Relaxed crystal structures

Lu2Si2O7 (Fd-3m), relaxed in HSE06:
{"group": "Fd-3m", "origin": 2, "cell": {"a": 9.512}, "sites": [["Lu", "16c", 0, 0, 0], ["Si", "16d", 0.5, 0.5, 0.5], ["O", "8a", 0.125, 0.125, 0.125], ["O", "48f", 0.4293, 0.125, 0.125]]}
